Relaxed structures from a DFT study of the aqueous equilibrium [MoO2(C4H5O6)(OH)(H2O)] ⇌ [MoO2(C4H4O6)(OH)(H2O)]⁻ + H⁺; ligand, in any protonation state: L-tartrate

They can include metastable forms and fragments. Learned potentials proposed many of the starting structures.

A dissolved species (4 C, 6 H, 1 Mo and 9 O atoms, singlet), relaxed in B3LYP-D4 in a continuum of water:
20
pbc="F F F"
Mo -2.064 -0.37 1.404
O 2.008 1.334 -2.015
C 0.709 1.199 -1.873
O -0.085 1.927 -2.439
C 0.205 0.07 -0.967
O -1.203 0.106 -0.905
C 0.743 0.172 0.494
O -0.151 -0.451 1.371
C 2.115 -0.485 0.629
O 3.026 -0.232 -0.146
O 2.268 -1.328 1.621
H 0.514 -0.893 -1.405
H 0.864 1.234 0.775
O -2.378 -0.951 2.967
O -3.125 -1.516 0.35
O -2.618 1.234 1.345
H -1.514 0.941 -1.31
H 2.524 0.726 -1.405
H 1.414 -1.424 2.099
H -3.252 -1.293 -0.59

A dissolved species (4 C, 8 H, 1 Mo and 10 O atoms, singlet), relaxed in B3LYP-D4 in a continuum of water:
23
pbc="F F F"
Mo -0.36 -1.197 -2.535
O -1.138 -0.911 2.986
C -1.168 -0.836 1.665
O -1.731 -1.71 1.03
C -0.491 0.373 1.009
O -0.781 0.433 -0.369
C 1.041 0.307 1.206
O 1.592 -0.941 0.912
C 1.698 1.434 0.399
O 2.524 1.247 -0.469
O 1.265 2.635 0.77
H -0.864 1.275 1.52
H 1.248 0.52 2.267
O -0.324 -2.043 -4.006
O -1.831 -1.9 -1.638
O 1.094 -1.548 -1.703
O -0.446 0.602 -3.096
H -0.713 -0.146 3.415
H -1.684 0.765 -0.498
H 1.45 -1.16 -0.037
H 1.694 3.328 0.231
H -1.831 -1.801 -0.642
H -0.243 1.274 -2.419

A dissolved species (4 C, 6 H, 1 Mo and 9 O atoms, singlet), relaxed in B3LYP-D4 in a continuum of water:
20
pbc="F F F"
Mo -2.135 -0.486 1.408
O 1.843 1.496 -1.954
C 0.555 1.289 -1.799
O -0.284 2.004 -2.315
C 0.122 0.091 -0.946
O -1.286 0.048 -0.895
C 0.647 0.154 0.527
O -0.234 -0.536 1.361
C 2.062 -0.406 0.633
O 2.925 -0.117 -0.187
O 2.269 -1.183 1.668
H 0.489 -0.831 -1.426
H 0.712 1.211 0.848
O -2.445 -1.119 2.955
O -3.19 -1.614 0.323
O -2.707 1.113 1.394
H -1.633 0.878 -1.281
H 2.388 0.874 -1.384
H 3.199 -1.488 1.686
H -3.295 -1.38 -0.617

A dissolved species (4 C, 8 H, 1 Mo and 10 O atoms, singlet), relaxed in B3LYP-D4 in a continuum of water:
23
pbc="F F F"
Mo -1.151 -0.142 -2.321
O -2.015 0.046 -0.11
C -1.251 0.648 0.642
O -1.556 0.87 1.891
C 0.044 1.197 0.053
O 0.26 0.601 -1.18
C 1.259 1.066 0.981
O 0.931 1.795 2.157
C 1.59 -0.387 1.345
O 2.729 -0.472 2.011
O 0.881 -1.345 1.095
H -0.136 2.286 -0.059
H 2.134 1.5 0.471
O -1.952 1.288 -2.79
O -0.436 -2.119 -1.201
O -2.675 -1.3 -2.478
O -0.144 -0.575 -3.628
H -0.801 1.317 2.353
H 1.687 1.844 2.765
H 2.9 -1.395 2.286
H 0.194 -2.632 -1.732
H 0.042 -1.882 -0.376
H -2.534 -2.212 -2.173

A dissolved species (4 C, 8 H, 1 Mo and 10 O atoms, singlet), relaxed in B3LYP-D4 in a continuum of water:
23
pbc="F F F"
Mo 0.682 -1.644 0.418
O -2.663 0.379 -2.474
C -1.585 -0.134 -2.256
O -1.186 -1.224 -2.895
C -0.574 0.447 -1.256
O 0.522 -0.4 -1.111
C -1.213 0.621 0.163
O -0.783 -0.457 0.924
C -0.8 1.955 0.784
O 0.108 2.095 1.585
O -1.542 2.954 0.336
H -0.264 1.42 -1.675
H -2.312 0.626 0.086
O 2.4 -2.063 -0.243
O 0.802 -2.147 2.238
O -0.134 -3.003 -0.149
O 2.023 0.189 1.233
H -0.297 -1.475 -2.561
H -1.23 3.804 0.705
H 3.072 -1.361 -0.298
H 0.964 -1.486 2.933
H 1.424 0.918 1.518
H 2.586 -0.015 1.996

A dissolved species (4 C, 6 H, 1 Mo and 9 O atoms, singlet), relaxed in B3LYP-D4 in a continuum of water:
20
pbc="F F F"
Mo -1.688 1.523 0.732
O 0.514 1.096 1.582
C 1.249 0.672 0.693
O 2.429 0.184 0.971
C 0.737 0.696 -0.742
O -0.446 1.42 -0.764
C 0.527 -0.744 -1.285
O 1.742 -1.447 -1.349
C -0.487 -1.503 -0.436
O -0.418 -2.808 -0.559
O -1.308 -0.941 0.279
H 1.499 1.172 -1.383
H 0.062 -0.637 -2.28
O -3.171 1.318 -0.079
O -2.09 0.703 2.4
O -1.607 3.177 1.125
H 2.854 -0.206 0.179
H 2.168 -1.266 -2.201
H -1.106 -3.239 -0.012
H -1.459 0.83 3.129

A dissolved species (4 C, 8 H, 1 Mo and 10 O atoms, singlet), relaxed in B3LYP-D4 in a continuum of water:
23
pbc="F F F"
Mo 0.668 -1.666 0.487
O -2.677 0.361 -2.406
C -1.602 -0.158 -2.188
O -1.213 -1.256 -2.819
C -0.582 0.422 -1.196
O 0.511 -0.43 -1.057
C -1.214 0.605 0.225
O -0.779 -0.468 0.991
C -0.805 1.942 0.839
O 0.086 2.085 1.658
O -1.533 2.941 0.367
H -0.273 1.393 -1.62
H -2.314 0.606 0.154
O 2.35 -2.107 -0.238
O 0.865 -2.154 2.305
O -0.196 -3.018 -0.022
O 1.991 0.146 1.402
H -0.325 -1.509 -2.483
H -1.227 3.792 0.736
H 3.026 -1.443 -0.459
H 1.212 -1.491 2.927
H 2.651 0.511 0.792
H 1.381 0.893 1.605

A dissolved species (4 C, 8 H, 1 Mo and 10 O atoms, singlet), relaxed in B3LYP-D4 in a continuum of water:
23
pbc="F F F"
Mo -1.545 -2.043 -0.38
O -2.277 -0.281 0.329
C -1.805 0.925 0.182
O -2.389 1.932 0.551
C -0.425 1.009 -0.484
O -0.042 -0.305 -0.885
C 0.597 1.598 0.495
O 0.605 0.839 1.686
C 2.001 1.663 -0.099
O 2.972 1.231 0.489
O 2.037 2.262 -1.279
H -0.515 1.667 -1.359
H 0.294 2.642 0.697
O -0.033 -3.131 -0.741
O -0.376 -1.729 1.635
O -2.563 -3.108 0.464
O -2.225 -1.894 -1.931
H 0.301 -0.311 -1.794
H 1.505 0.851 2.059
H 2.957 2.312 -1.607
H 0.535 -2.893 -1.494
H 0.328 -2.388 1.752
H 0.064 -0.848 1.715

A dissolved species (4 C, 8 H, 1 Mo and 10 O atoms, singlet), relaxed in B3LYP-D4 in a continuum of water:
23
pbc="F F F"
Mo 0.242 2.138 0.576
O -1.561 1.454 1.235
C -1.756 0.181 1.482
O -2.807 -0.277 1.898
C -0.51 -0.672 1.194
O 0.524 0.199 0.865
C -0.797 -1.695 0.081
O -1.255 -1.004 -1.063
C 0.468 -2.52 -0.16
O 0.916 -3.275 0.68
O 1.017 -2.326 -1.352
H -0.269 -1.236 2.112
H -1.563 -2.396 0.452
O 2.177 2.288 -0.341
O 0.105 1.254 -1.598
O -0.598 3.436 -0.166
O 0.917 2.813 1.979
H -1.57 -1.629 -1.734
H 1.816 -2.882 -1.443
H 2.968 2.196 0.218
H 2.3 1.74 -1.137
H -0.383 1.823 -2.213
H -0.38 0.389 -1.565

A dissolved species (4 C, 6 H, 1 Mo and 9 O atoms, singlet), relaxed in B3LYP-D4 in a continuum of water:
20
pbc="F F F"
Mo 0.685 -0.408 2.593
O 1.736 0.783 0.646
C 0.902 0.967 -0.231
O 1.232 1.45 -1.403
C -0.564 0.652 0.062
O -0.662 0.066 1.32
C -1.252 -0.186 -1.054
O -1.111 0.517 -2.278
C -0.668 -1.594 -1.211
O -0.715 -2.424 -0.328
O -0.102 -1.856 -2.382
H -1.096 1.621 0.063
H -2.309 -0.305 -0.775
O 1.713 0.894 3.483
O 1.65 -1.706 2.072
O -0.294 -1.006 3.846
H -1.934 0.979 -2.507
H 0.451 1.423 -2.012
H -0.2 -1.079 -2.973
H 2.536 1.213 3.069

A dissolved species (4 C, 8 H, 1 Mo and 10 O atoms, singlet), relaxed in B3LYP-D4 in a continuum of water:
23
pbc="F F F"
Mo -1.597 -1.977 -0.429
O -2.293 -0.187 0.242
C -1.801 1.007 0.06
O -2.371 2.033 0.395
C -0.417 1.048 -0.598
O -0.056 -0.283 -0.964
C 0.606 1.634 0.383
O 0.562 0.88 1.573
C 1.987 1.682 -0.278
O 2.184 2.285 -1.314
O 2.922 1.025 0.393
H -0.476 1.686 -1.49
H 0.321 2.684 0.569
O -0.111 -3.109 -0.764
O -0.425 -1.661 1.583
O -2.644 -3.001 0.432
O -2.269 -1.844 -1.985
H 0.284 -0.32 -1.873
H 1.053 1.321 2.283
H 3.781 1.109 -0.065
H 0.466 -2.897 -1.518
H 0.268 -2.33 1.703
H 0.027 -0.787 1.663

A dissolved species with 12 outer waters (4 C, 32 H, 1 Mo and 22 O atoms, singlet), relaxed in B3LYP-D4 in a continuum of water:
59
pbc="F F F"
Mo -2.535 -0.686 0.788
O -2.472 1.093 1.79
C -1.465 1.914 1.842
O -1.485 2.964 2.477
C -0.239 1.482 1.036
O -0.534 0.257 0.401
C 1.024 1.345 1.906
O 0.819 0.423 2.959
C 2.173 0.864 1.022
O 2.667 -0.245 1.197
O 2.525 1.707 0.094
H -0.056 2.267 0.287
H 1.28 2.34 2.304
O -1.609 -2.242 0.193
O -1.399 -1.188 2.806
O -3.889 -1.343 1.587
O -3.166 -0.076 -0.671
H -0.277 0.288 -0.609
H 1.549 -0.223 2.925
H 3.162 1.274 -0.596
H -0.609 -2.251 0.155
H -1.232 -2.162 2.865
H -0.536 -0.722 2.904
O 2.169 -1.398 -2.214
H 1.867 -1.879 -3.025
H 1.851 -1.917 -1.442
O -2.561 -3.119 -2.249
H -2.209 -4.007 -2.411
H -2.226 -2.872 -1.355
O 0.255 4.933 1.536
H 1.165 4.623 1.66
H -0.303 4.247 1.965
O -1.285 -1.253 -3.858
H -1.765 -1.909 -3.299
H -0.907 -0.608 -3.221
O -0.522 4.634 -1.085
H -0.552 5.518 -1.481
H -0.211 4.775 -0.156
O 0.101 0.365 -2.022
H 0.909 -0.201 -2.117
H 0.386 1.294 -2.241
O 0.915 2.868 -2.577
H 1.834 2.912 -2.273
H 0.428 3.525 -2.015
O -3.027 -0.284 4.909
H -2.446 -0.595 4.18
H -2.415 -0.052 5.623
O 3.911 0.618 -1.75
H 3.359 -0.176 -1.973
H 4.773 0.268 -1.474
O -1.348 -3.886 2.518
H -1.516 -3.628 1.589
H -0.5 -4.356 2.497
O 1.083 -2.488 -4.467
H 0.948 -3.448 -4.455
H 0.184 -2.097 -4.307
O 1.076 -2.428 0.142
H 1.532 -1.766 0.699
H 1.351 -3.291 0.488

A dissolved species with 12 outer waters (4 C, 32 H, 1 Mo and 22 O atoms, singlet), relaxed in B3LYP-D4 in a continuum of water:
59
pbc="F F F"
Mo -2.096 -1.174 -0.043
O -2.928 0.639 0.399
C -2.467 1.815 0.089
O -3.078 2.857 0.299
C -1.076 1.821 -0.55
O -0.734 0.471 -0.787
C -0.064 2.509 0.399
O -0.192 1.948 1.677
C 1.333 2.32 -0.188
O 2.14 1.532 0.294
O 1.533 3.037 -1.261
H -1.128 2.383 -1.495
H -0.289 3.589 0.401
O -0.567 -2.229 -0.33
O -0.998 -0.568 1.863
O -3.068 -2.155 0.968
O -2.86 -1.293 -1.572
H -0.037 0.316 -1.515
H 0.575 2.157 2.282
H 2.295 2.656 -1.85
H 0.362 -1.882 -0.175
H -0.315 -1.206 2.187
H -0.586 0.334 1.85
O -5.542 2.569 1.63
H -4.686 2.686 1.163
H -5.874 3.469 1.762
O 0.675 -2.444 2.875
H 1.268 -2.766 2.179
H -0.095 -3.07 2.893
O 1.895 -1.286 -0.095
H 2.577 -1.806 0.354
H 1.957 -0.38 0.269
O -0.659 -3.577 -2.76
H -0.603 -3.144 -1.877
H 0.085 -4.198 -2.78
O -1.658 -3.836 2.845
H -2.188 -3.301 2.22
H -1.647 -4.727 2.461
O -0.199 -1.393 -4.407
H -0.402 -2.208 -3.89
H -0.997 -0.824 -4.308
O 4.711 1.044 -0.716
H 3.849 1.191 -0.267
H 4.868 0.09 -0.646
O 1.127 -0.053 -2.5
H 1.579 -0.694 -1.916
H 0.72 -0.582 -3.242
O 3.141 1.85 -2.84
H 3.853 1.504 -2.253
H 2.496 1.106 -2.904
O 1.443 -0.331 4.54
H 2.175 -0.643 5.093
H 1.202 -1.098 3.974
O 1.724 2.191 3.498
H 1.684 1.269 3.855
H 2.608 2.273 3.109
O -2.345 0.316 -3.802
H -2.579 -0.191 -2.995
H -1.916 1.118 -3.464

A dissolved species with 12 outer waters (4 C, 32 H, 1 Mo and 22 O atoms, singlet), relaxed in B3LYP-D4 in a continuum of water:
59
pbc="F F F"
Mo -0.311 0.329 -2.654
O -0.978 1.536 -0.712
C -0.019 1.966 -0.064
O -0.19 2.713 0.988
C 1.387 1.657 -0.559
O 1.308 0.716 -1.579
C 2.308 1.2 0.586
O 2.33 2.264 1.524
C 1.759 -0.069 1.256
O 2.672 -0.87 1.728
O 0.547 -0.254 1.356
H 1.794 2.617 -0.932
H 3.312 0.997 0.184
O -0.375 1.795 -3.537
O -0.387 -1.404 -1.085
O -2.179 -0.043 -2.681
O 0.399 -0.804 -3.708
H 0.69 2.83 1.447
H 2.877 2.018 2.323
H 2.273 -1.671 2.218
H 0.377 -2.056 -1.206
H -0.263 -1.032 -0.193
H -2.556 -0.816 -2.176
O 1.597 -3.063 -1.455
H 1.843 -3.601 -0.665
H 2.347 -2.439 -1.604
O -0.944 -2.404 2.297
H -0.453 -1.616 1.975
H -0.968 -3.001 1.532
O -3.437 1.241 0.638
H -3.551 1.92 1.32
H -2.547 1.403 0.259
O 3.814 1.451 3.585
H 3.705 0.487 3.545
H 3.477 1.703 4.46
O -3.23 4.421 -1.926
H -3.442 4.688 -1.019
H -3.551 3.485 -1.993
O -4.141 1.828 -2.051
H -3.437 1.226 -2.385
H -4.138 1.646 -1.089
O 3.406 -1.042 -1.946
H 2.703 -0.361 -1.837
H 4.018 -0.878 -1.213
O -3.575 -1.429 1.362
H -2.732 -1.694 1.781
H -3.497 -0.459 1.207
O -3.001 -2.208 -1.246
H -2.029 -2.245 -1.118
H -3.325 -1.95 -0.349
O 1.707 -2.975 2.917
H 1.987 -3.144 3.83
H 0.724 -2.898 2.929
O 2.298 -4.598 0.732
H 2.095 -4.107 1.559
H 1.769 -5.409 0.785
O -0.476 4.419 -2.373
H -0.351 3.539 -2.777
H -1.443 4.447 -2.186

A dissolved species with 12 outer waters (4 C, 32 H, 1 Mo and 22 O atoms, singlet), relaxed in B3LYP-D4 in a continuum of water:
59
pbc="F F F"
Mo -0.94 0.01 -1.655
O -1.456 -0.213 0.639
C -0.544 0.173 1.373
O -0.579 0.01 2.663
C 0.608 0.923 0.724
O 0.622 0.617 -0.631
C 1.995 0.726 1.372
O 1.889 0.714 2.789
C 2.686 -0.574 0.945
O 3.984 -0.447 0.904
O 2.079 -1.616 0.706
H 0.342 1.99 0.882
H 2.636 1.558 1.049
O -1.752 1.527 -1.718
O -0.131 -2.028 -0.926
O -2.49 -1.072 -1.836
O -0.122 -0.171 -3.144
H 0.325 0.282 3.027
H 2.01 1.652 3.136
H 4.491 -1.292 0.606
H 0.053 -2.735 -1.592
H 0.66 -1.936 -0.356
H -2.438 -2.004 -2.208
O 2.005 3.192 3.614
H 1.019 3.319 3.668
H 2.333 3.305 4.519
O -4.741 -0.823 -0.294
H -5.012 -1.729 -0.084
H -3.923 -0.922 -0.842
O -1.443 4.402 1.223
H -1.798 5.3 1.306
H -2.206 3.84 0.905
O 3.235 -3.164 -1.461
H 2.748 -2.748 -0.725
H 2.918 -2.691 -2.26
O -2.433 -3.47 -2.951
H -2.856 -4.144 -2.397
H -1.482 -3.725 -2.988
O 5.378 -2.403 -0.01
H 4.734 -2.782 -0.662
H 5.565 -3.12 0.617
O 0.278 -3.883 -2.892
H 0.728 -4.701 -2.634
H 0.95 -3.334 -3.362
O -4.209 0.755 1.874
H -3.41 0.401 2.293
H -4.399 0.125 1.134
O -3.346 2.805 0.236
H -3.648 2.1 0.86
H -2.839 2.33 -0.454
O -0.692 3.332 3.616
H -0.971 2.404 3.564
H -0.977 3.729 2.753
O 2.007 -1.944 -3.713
H 1.346 -1.233 -3.573
H 2.393 -1.782 -4.587
O -0.095 3.905 -1.215
H -0.596 3.111 -1.476
H -0.491 4.15 -0.351

A dissolved species (4 C, 7 H, 1 Mo and 10 O atoms, charge -1, singlet), relaxed in B3LYP-D4 in a continuum of water:
22
pbc="F F F"
Mo 1.549 0.375 -1.927
O 1.672 0.709 0.285
C 0.977 -0.084 1.007
O 0.917 -0.079 2.248
C 0.19 -1.127 0.204
O 0.178 -0.778 -1.144
C -1.221 -1.363 0.784
O -1.134 -1.985 2.051
C -2.101 -0.109 0.873
O -2.189 0.74 0.002
O -2.83 -0.019 1.974
H 0.723 -2.089 0.342
H -1.754 -2.048 0.104
O 2.495 2.054 -1.909
O -0.252 1.946 -1.511
O 0.944 0.382 -3.531
O 2.857 -0.731 -1.928
H -0.435 -1.51 2.55
H -0.952 1.5 -0.982
H -2.608 -0.779 2.557
H 2.932 2.299 -1.078
H 0.043 2.695 -0.97

A dissolved species (4 C, 5 H, 1 Mo and 9 O atoms, charge -1, singlet), relaxed in B3LYP-D4 in a continuum of water:
19
pbc="F F F"
Mo 0.023 1.002 2.113
O -0.55 -1.036 1.482
C 0.058 -1.512 0.455
O -0.222 -2.564 -0.132
C 1.16 -0.587 -0.076
O 1.385 0.436 0.846
C 0.726 0.001 -1.441
O 0.707 -0.955 -2.475
C -0.621 0.727 -1.335
O -1.006 1.29 -0.322
O -1.362 0.729 -2.427
H 2.083 -1.166 -0.246
H 1.464 0.773 -1.714
O -1.859 1.008 2.489
O 0.212 2.698 1.941
O 0.74 0.611 3.613
H 0.279 -1.768 -2.143
H -0.931 0.179 -3.116
H -2.287 0.136 2.488

A dissolved species (4 C, 7 H, 1 Mo and 10 O atoms, charge -1, singlet), relaxed in B3LYP-D4 in a continuum of water:
22
pbc="F F F"
Mo 1.581 0.274 -1.901
O 1.75 0.636 0.298
C 1.038 -0.103 1.057
O 0.979 -0.033 2.296
C 0.23 -1.167 0.302
O 0.238 -0.889 -1.06
C -1.192 -1.347 0.881
O -1.123 -1.832 2.207
C -2.082 -0.098 0.819
O -2.203 0.616 -0.162
O -2.783 0.141 1.915
H 0.742 -2.131 0.498
H -1.709 -2.102 0.266
O 2.579 1.925 -1.993
O -0.146 1.885 -1.445
O 0.843 0.169 -3.446
O 2.934 -0.77 -1.953
H -0.408 -1.326 2.653
H -0.909 1.397 -1.058
H -2.548 -0.537 2.587
H 2.089 2.763 -1.998
H 0.1 2.53 -0.763

A dissolved species (4 C, 5 H, 1 Mo and 9 O atoms, charge -1, singlet), relaxed in B3LYP-D4 in a continuum of water:
19
pbc="F F F"
Mo 0.902 0.244 -2.538
O 1.539 1.199 -0.647
C 1.061 0.735 0.436
O 1.313 1.189 1.57
C 0.136 -0.476 0.237
O -0.135 -0.58 -1.132
C -1.197 -0.377 1.026
O -2.133 -1.271 0.473
C -1.056 -0.676 2.531
O -1.834 -1.461 3.057
O -0.132 -0.056 3.218
H 0.693 -1.372 0.574
H -1.572 0.662 0.945
O 1.293 2.055 -3.048
O 2.299 -0.702 -2.787
O -0.194 -0.155 -3.786
H -2.542 -1.743 1.224
H 1.07 2.279 -3.967
H 0.489 0.507 2.616

A dissolved species (4 C, 7 H, 1 Mo and 10 O atoms, charge -1, singlet), relaxed in B3LYP-D4 in a continuum of water:
22
pbc="F F F"
Mo -1.143 -1.639 0.983
O 0.603 -0.941 1.93
C 1.259 0.068 1.449
O 2.291 0.521 1.939
C 0.601 0.672 0.198
O -0.491 -0.112 -0.156
C 1.594 0.721 -0.974
O 1.895 -0.579 -1.443
C 1.055 1.601 -2.108
O 0.685 2.747 -1.942
O 1.042 1.036 -3.309
H 0.312 1.708 0.452
H 2.529 1.196 -0.636
O -0.416 -2.983 0.22
O -1.663 -2.212 2.521
O -1.982 0.488 2.101
O -2.833 -1.504 0.089
H 1.393 0.123 -3.223
H 1.099 -1.13 -1.323
H -2.779 0.33 2.63
H -2.817 -1.28 -0.856
H -2.237 1.169 1.459

A dissolved species (4 C, 5 H, 1 Mo and 9 O atoms, charge -1, singlet), relaxed in B3LYP-D4 in a continuum of water:
19
pbc="F F F"
Mo 1.256 -1.729 -0.221
O -0.208 -1.164 -1.572
C -0.706 0.032 -1.705
O -1.607 0.312 -2.485
C -0.111 1.073 -0.756
O 1.21 0.621 -0.467
C -0.928 1.19 0.549
O -2.101 1.927 0.314
C -1.245 -0.164 1.208
O -0.373 -1.095 1.116
O -2.316 -0.264 1.821
H -0.086 2.055 -1.25
H -0.272 1.722 1.269
O 2.33 -1.378 1.31
O 0.808 -3.358 -0.027
O 2.455 -1.74 -1.432
H 1.626 1.16 0.228
H -2.789 1.538 0.886
H 3.057 -0.74 1.212

A dissolved species (4 C, 5 H, 1 Mo and 9 O atoms, charge -1, singlet), relaxed in B3LYP-D4 in a continuum of water:
19
pbc="F F F"
Mo 1.531 0.601 1.058
O -0.119 -0.395 1.864
C -0.698 -1.311 1.133
O -1.687 -1.945 1.471
C -0.008 -1.464 -0.229
O 1.276 -0.919 -0.075
C -0.75 -0.696 -1.347
O -1.931 -1.37 -1.711
C -1.04 0.77 -0.974
O -0.167 1.393 -0.282
O -2.103 1.263 -1.387
H 0.059 -2.526 -0.507
H -0.043 -0.661 -2.198
O 0.884 2.005 2.137
O 2.781 0.057 2.047
O 2.557 1.58 -0.185
H -2.601 -0.677 -1.86
H -0.022 2.325 1.982
H 2.079 1.968 -0.939

A dissolved species (4 C, 5 H, 1 Mo and 9 O atoms, charge -1, singlet), relaxed in B3LYP-D4 in a continuum of water:
19
pbc="F F F"
Mo -1.772 1.433 -0.222
O 0.747 1.879 0.195
C 1.319 0.882 -0.223
O 2.553 0.596 0.135
C 0.58 -0.093 -1.136
O -0.655 0.447 -1.471
C 0.401 -1.449 -0.423
O 1.668 -2.058 -0.274
C -0.306 -1.286 0.934
O -1.134 -0.318 1.057
O -0.031 -2.098 1.829
H 1.186 -0.256 -2.044
H -0.261 -2.058 -1.065
O -1.781 2.969 -0.975
O -3.306 0.766 -0.559
O -1.883 2.101 1.573
H 2.788 -0.318 -0.142
H 1.654 -2.544 0.571
H -1.769 1.404 2.241

A dissolved species (4 C, 5 H, 1 Mo and 9 O atoms, charge -1, singlet), relaxed in B3LYP-D4 in a continuum of water:
19
pbc="F F F"
Mo -1.475 -0.464 2.276
O -0.495 1.367 1.697
C -0.003 1.463 0.525
O 0.661 2.438 0.124
C -0.305 0.258 -0.377
O -0.921 -0.713 0.415
C 0.973 -0.322 -1.045
O 0.719 -1.64 -1.469
C 1.475 0.495 -2.25
O 1.627 1.789 -2.121
O 1.751 -0.084 -3.291
H -1.001 0.597 -1.168
H 1.791 -0.316 -0.299
O -0.336 -0.624 3.543
O -2.81 0.475 2.778
O -2.292 -2.182 2.197
H 1.08 -1.715 -2.373
H 1.283 2.136 -1.217
H -1.722 -2.957 2.055

A dissolved species (4 C, 5 H, 1 Mo and 9 O atoms, charge -1, singlet), relaxed in B3LYP-D4 in a continuum of water:
19
pbc="F F F"
Mo 0.783 -1.713 2.336
O 1.997 -0.883 0.077
C 1.374 0.082 -0.328
O 1.656 0.74 -1.438
C 0.188 0.64 0.449
O -0.09 -0.178 1.536
C -1.088 0.858 -0.415
O -1.043 2.059 -1.154
C -1.365 -0.295 -1.381
O -1.797 0.065 -2.582
O -1.22 -1.462 -1.078
H 0.485 1.649 0.792
H -1.929 0.865 0.298
O 0.746 -3.179 1.402
O 2.391 -1.432 2.934
O -0.236 -1.97 3.718
H 2.426 0.339 -1.886
H -1.478 2.767 -0.654
H -1.799 1.047 -2.627

A dissolved species (4 C, 5 H, 1 Mo and 9 O atoms, charge -1, singlet), relaxed in B3LYP-D4 in a continuum of water:
19
pbc="F F F"
Mo 0.513 1.579 1.661
O -0.551 2.08 -0.119
C -1.112 1.143 -0.819
O -1.699 1.318 -1.882
C -0.966 -0.239 -0.171
O -0.305 -0.082 1.052
C -0.193 -1.195 -1.089
O 1.113 -0.745 -1.382
C -0.178 -2.614 -0.503
O -1.176 -3.176 -0.098
O 1.005 -3.215 -0.495
H -1.977 -0.654 -0.016
H -0.74 -1.271 -2.043
O 0.392 3.496 1.779
O 2.164 1.299 1.312
O 0.258 1.285 3.329
H 1.524 -0.372 -0.583
H 1.673 -2.605 -0.876
H 0.255 3.968 0.941

A dissolved species (4 C, 5 H, 1 Mo and 9 O atoms, charge -1, singlet), relaxed in B3LYP-D4 in a continuum of water:
19
pbc="F F F"
Mo -2.162 0.843 0.837
O -2.171 -0.968 -0.234
C -1.076 -1.638 -0.412
O -1 -2.708 -1.009
C 0.141 -0.95 0.219
O -0.279 0.233 0.832
C 1.204 -0.639 -0.843
O 0.745 0.303 -1.791
C 2.51 -0.171 -0.186
O 3.055 -0.778 0.714
O 3.035 0.938 -0.689
H 0.578 -1.649 0.954
H 1.452 -1.569 -1.379
O -1.478 2.409 1.695
O -3.265 0.211 1.983
O -2.995 1.607 -0.446
H 0.198 0.967 -1.333
H 2.454 1.261 -1.412
H -0.946 2.297 2.501

A dissolved species (4 C, 5 H, 1 Mo and 9 O atoms, charge -1, singlet), relaxed in B3LYP-D4 in a continuum of water:
19
pbc="F F F"
Mo -2.123 0.791 0.968
O -2.203 -0.939 -0.226
C -1.128 -1.611 -0.495
O -1.089 -2.616 -1.2
C 0.116 -1.019 0.178
O -0.268 0.098 0.925
C 1.164 -0.617 -0.869
O 0.697 0.399 -1.733
C 2.479 -0.208 -0.191
O 3.035 -0.892 0.646
O 2.998 0.942 -0.6
H 0.554 -1.8 0.824
H 1.402 -1.5 -1.484
O -1.437 2.06 2.222
O -3.437 0.208 1.896
O -2.681 1.767 -0.321
H 0.164 1.033 -1.221
H 2.411 1.327 -1.286
H -0.654 2.578 1.968

A dissolved species (4 C, 5 H, 1 Mo and 9 O atoms, charge -1, singlet), relaxed in B3LYP-D4 in a continuum of water:
19
pbc="F F F"
Mo -2.163 0.985 0.748
O -2.267 -0.776 -0.398
C -1.21 -1.498 -0.598
O -1.186 -2.538 -1.25
C 0.038 -0.908 0.071
O -0.337 0.227 0.793
C 1.086 -0.539 -1.001
O 0.579 0.383 -1.931
C 2.353 -0.012 -0.328
O 2.734 1.138 -0.406
O 2.986 -0.959 0.36
H 0.463 -1.678 0.737
H 1.355 -1.455 -1.548
O -1.386 2.49 1.637
O -3.31 0.393 1.872
O -2.945 1.828 -0.519
H 0.274 1.177 -1.46
H 3.778 -0.585 0.794
H -0.841 2.327 2.425

A dissolved species (4 C, 5 H, 1 Mo and 9 O atoms, charge -1, singlet), relaxed in B3LYP-D4 in a continuum of water:
19
pbc="F F F"
Mo -1.682 0.522 0.568
O -0.079 2.055 0.455
C 1.068 1.756 -0.042
O 2.06 2.49 -0.051
C 1.127 0.326 -0.605
O -0.107 0.031 -1.268
C 1.107 -0.637 0.59
O -0.112 -0.474 1.264
C 1.258 -2.091 0.119
O 2.223 -2.491 -0.501
O 0.258 -2.89 0.456
H 1.996 0.175 -1.257
H 1.961 -0.425 1.255
O -2.386 1.776 -0.725
O -2.349 1.047 2.048
O -2.617 -0.822 0.077
H -0.218 0.584 -2.059
H -0.403 -2.351 0.947
H -3.105 1.421 -1.271

A dissolved species (4 C, 5 H, 1 Mo and 9 O atoms, charge -1, singlet), relaxed in B3LYP-D4 in a continuum of water:
19
pbc="F F F"
Mo -0.38 1.006 -1.47
O 2.044 -2.216 0.018
C 1.449 -1.133 -0.003
O 1.06 -0.557 -1.087
C 1.2 -0.423 1.338
O 1.222 -1.335 2.408
C -0.108 0.398 1.34
O 0.029 1.387 0.348
C -1.336 -0.459 0.984
O -1.638 -0.384 -0.267
O -1.914 -1.148 1.826
H 2.017 0.318 1.436
H -0.237 0.872 2.324
O -1.916 2.094 -1.56
O 0.752 1.991 -2.236
O -0.845 -0.183 -2.853
H 1.688 -2.13 2.088
H -1.875 2.96 -2.001
H -1.212 -1.058 -2.634

A dissolved species (4 C, 5 H, 1 Mo and 9 O atoms, charge -1, singlet), relaxed in B3LYP-D4 in a continuum of water:
19
pbc="F F F"
Mo 0.947 2.115 -0.963
O 0.404 1.33 2.146
C 0.341 0.135 1.95
O -0.034 -0.757 2.86
C 0.682 -0.518 0.609
O 1.328 0.388 -0.235
C -0.6 -1.11 -0.02
O -1.703 -0.229 -0.059
C -0.276 -1.683 -1.408
O -1.126 -1.359 -2.372
O 0.673 -2.412 -1.618
H 1.363 -1.359 0.813
H -0.903 -1.974 0.592
O 1.474 2.12 -2.615
O -0.779 2.353 -0.899
O 1.761 3.389 -0.112
H -0.271 -0.307 3.694
H -1.448 0.67 -0.364
H -1.834 -0.791 -1.999
